Relaxed structures: SrHgIn2Ge

Biaxial strain was applied to SrHgIn2Ge in the (110) plane. Positive strain is tensile. Indices refer to the conventional cell of the ordered crystal (I4mm). The atoms and the rest of the lattice relaxed, so that the only stress is the imposed one.

SrHgIn2Ge (I4mm), relaxed in PBEsol (our DFT code):
{"group": "I4mm", "cell": {"a": 4.714, "c": 11.68}, "sites": [["Ge", "2a", 0, 0, 0.3902], ["Hg", "2a", 0, 0, 0.6125], ["In", "4b", 0, 0.5, 0.2549], ["Sr", "2a", 0, 0, 0.0003]]}

SrHgIn2Ge (I4mm), relaxed in mBEEF (VASP):
{"group": "I4mm", "cell": {"a": 4.758, "c": 11.713}, "sites": [["Ge", "2a", 0, 0, 0.3919], ["Hg", "2a", 0, 0, 0.613], ["In", "4b", 0, 0.5, 0.2546], ["Sr", "2a", 0, 0, 0.9987]]}

SrHgIn2Ge (I4mm), relaxed in rev-vdW-DF2 (CP2K):
{"group": "I4mm", "cell": {"a": 4.795, "c": 12.041}, "sites": [["Ge", "2a", 0, 0, 0.3896], ["Hg", "2a", 0, 0, 0.6112], ["In", "4b", 0, 0.5, 0.2546], ["Sr", "2a", 0, 0, 0.0028]]}

SrHgIn2Ge (I4mm), -0.8% biaxial strain in the (110) plane, relaxed in PBEsol (our DFT code):
{"group": "Fmm2", "cell": {"a": 6.613, "b": 6.733, "c": 11.586}, "sites": [["Ge", "4a", 0, 0, 0.3899], ["Hg", "4a", 0, 0, 0.613], ["In", "8b", 0.25, 0.25, 0.2549], ["Sr", "4a", 0, 0, 0.0001]]}

SrHgIn2Ge (I4mm), -0.8% biaxial strain in the (110) plane, relaxed in r2SCAN (our DFT code):
{"group": "Fmm2", "cell": {"a": 6.683, "b": 6.806, "c": 11.616}, "sites": [["Ge", "4a", 0, 0, 0.3897], ["Hg", "4a", 0, 0, 0.614], ["In", "8b", 0.25, 0.25, 0.2545], ["Sr", "4a", 0, 0, 0]]}

SrHgIn2Ge (I4mm), -0.8% biaxial strain in the (110) plane, relaxed in mBEEF (VASP):
{"group": "Fmm2", "cell": {"a": 6.673, "b": 6.796, "c": 11.619}, "sites": [["Ge", "4a", 0, 0, 0.3915], ["Hg", "4a", 0, 0, 0.6135], ["In", "8b", 0.25, 0.25, 0.2544], ["Sr", "4a", 0, 0, 0.9989]]}

SrHgIn2Ge (I4mm), -0.8% biaxial strain in the (110) plane, relaxed in HSE06 (our DFT code):
{"group": "Fmm2", "cell": {"a": 6.683, "b": 6.801, "c": 11.748}, "sites": [["Ge", "4a", 0, 0, 0.3892], ["Hg", "4a", 0, 0, 0.6125], ["In", "8b", 0.25, 0.25, 0.2548], ["Sr", "4a", 0, 0, 0.0016]]}

SrHgIn2Ge (I4mm), -1.6% biaxial strain in the (110) plane, relaxed in PBEsol (our DFT code):
{"group": "Fmm2", "cell": {"a": 6.56, "b": 6.796, "c": 11.493}, "sites": [["Ge", "4a", 0, 0, 0.3896], ["Hg", "4a", 0, 0, 0.6136], ["In", "8b", 0.25, 0.25, 0.2549], ["Sr", "4a", 0, 0, 0.9998]]}

SrHgIn2Ge (I4mm), -1.6% biaxial strain in the (110) plane, relaxed in r2SCAN (our DFT code):
{"group": "Fmm2", "cell": {"a": 6.629, "b": 6.867, "c": 11.523}, "sites": [["Ge", "4a", 0, 0, 0.3895], ["Hg", "4a", 0, 0, 0.6145], ["In", "8b", 0.25, 0.25, 0.2545], ["Sr", "4a", 0, 0, 0.9998]]}

SrHgIn2Ge (I4mm), -1.6% biaxial strain in the (110) plane, relaxed in mBEEF (VASP):
{"group": "Fmm2", "cell": {"a": 6.62, "b": 6.864, "c": 11.525}, "sites": [["Ge", "4a", 0, 0, 0.3898], ["Hg", "4a", 0, 0, 0.6137], ["In", "8b", 0.25, 0.25, 0.2548], ["Sr", "4a", 0, 0, 0.9998]]}

SrHgIn2Ge (I4mm), -1.6% biaxial strain in the (110) plane, relaxed in HSE06 (our DFT code):
{"group": "Fmm2", "cell": {"a": 6.629, "b": 6.862, "c": 11.654}, "sites": [["Ge", "4a", 0, 0, 0.3892], ["Hg", "4a", 0, 0, 0.6131], ["In", "8b", 0.25, 0.25, 0.2548], ["Sr", "4a", 0, 0, 0.0009]]}

SrHgIn2Ge (I4mm), -2.4% biaxial strain in the (110) plane, relaxed in PBEsol (our DFT code):
{"group": "Fmm2", "cell": {"a": 6.506, "b": 6.857, "c": 11.4}, "sites": [["Ge", "4a", 0, 0, 0.3894], ["Hg", "4a", 0, 0, 0.6142], ["In", "8b", 0.25, 0.25, 0.2549], ["Sr", "4a", 0, 0, 0.9995]]}

SrHgIn2Ge (I4mm), -2.4% biaxial strain in the (110) plane, relaxed in r2SCAN (our DFT code):
{"group": "Fmm2", "cell": {"a": 6.576, "b": 6.926, "c": 11.429}, "sites": [["Ge", "4a", 0, 0, 0.3893], ["Hg", "4a", 0, 0, 0.6151], ["In", "8b", 0.25, 0.25, 0.2544], ["Sr", "4a", 0, 0, 0.9995]]}

SrHgIn2Ge (I4mm), -2.4% biaxial strain in the (110) plane, relaxed in mBEEF (VASP):
{"group": "Fmm2", "cell": {"a": 6.566, "b": 6.93, "c": 11.431}, "sites": [["Ge", "4a", 0, 0, 0.3897], ["Hg", "4a", 0, 0, 0.6144], ["In", "8b", 0.25, 0.25, 0.2546], ["Sr", "4a", 0, 0, 0.9995]]}

SrHgIn2Ge (I4mm), -2.4% biaxial strain in the (110) plane, relaxed in HSE06 (our DFT code):
{"group": "Fmm2", "cell": {"a": 6.575, "b": 6.922, "c": 11.559}, "sites": [["Ge", "4a", 0, 0, 0.3891], ["Hg", "4a", 0, 0, 0.6139], ["In", "8b", 0.25, 0.25, 0.2548], ["Sr", "4a", 0, 0, 0.0001]]}

SrHgIn2Ge (I4mm), -2.4% biaxial strain in the (110) plane, relaxed in rev-vdW-DF2 (CP2K):
{"group": "Fmm2", "cell": {"a": 6.618, "b": 6.973, "c": 11.754}, "sites": [["Ge", "4a", 0, 0, 0.3888], ["Hg", "4a", 0, 0, 0.6129], ["In", "8b", 0.25, 0.25, 0.2547], ["Sr", "4a", 0, 0, 0.0016]]}

SrHgIn2Ge (I4mm), -2.4% biaxial strain in the (110) plane, other dimensions held, relaxed in PBEsol (our DFT code):
{"group": "Fmm2", "cell": {"a": 6.506, "b": 6.666, "c": 11.4}, "sites": [["Ge", "4a", 0, 0, 0.3901], ["Hg", "4a", 0, 0, 0.6131], ["In", "8b", 0.25, 0.25, 0.2551], ["Sr", "4a", 0, 0, 0.9994]]}

SrHgIn2Ge (I4mm), -2.4% biaxial strain in the (110) plane, other dimensions held, relaxed in r2SCAN (our DFT code):
{"group": "Fmm2", "cell": {"a": 6.576, "b": 6.737, "c": 11.429}, "sites": [["Ge", "4a", 0, 0, 0.3899], ["Hg", "4a", 0, 0, 0.614], ["In", "8b", 0.25, 0.25, 0.2547], ["Sr", "4a", 0, 0, 0.9995]]}

SrHgIn2Ge (I4mm), -2.4% biaxial strain in the (110) plane, other dimensions held, relaxed in mBEEF (VASP):
{"group": "Fmm2", "cell": {"a": 6.566, "b": 6.727, "c": 11.431}, "sites": [["Ge", "4a", 0, 0, 0.3901], ["Hg", "4a", 0, 0, 0.6133], ["In", "8b", 0.25, 0.25, 0.2547], ["Sr", "4a", 0, 0, 0]]}

SrHgIn2Ge (I4mm), -2.4% biaxial strain in the (110) plane, other dimensions held, relaxed in HSE06 (our DFT code):
{"group": "Fmm2", "cell": {"a": 6.575, "b": 6.736, "c": 11.559}, "sites": [["Ge", "4a", 0, 0, 0.3898], ["Hg", "4a", 0, 0, 0.6129], ["In", "8b", 0.25, 0.25, 0.2548], ["Sr", "4a", 0, 0, 0.0007]]}
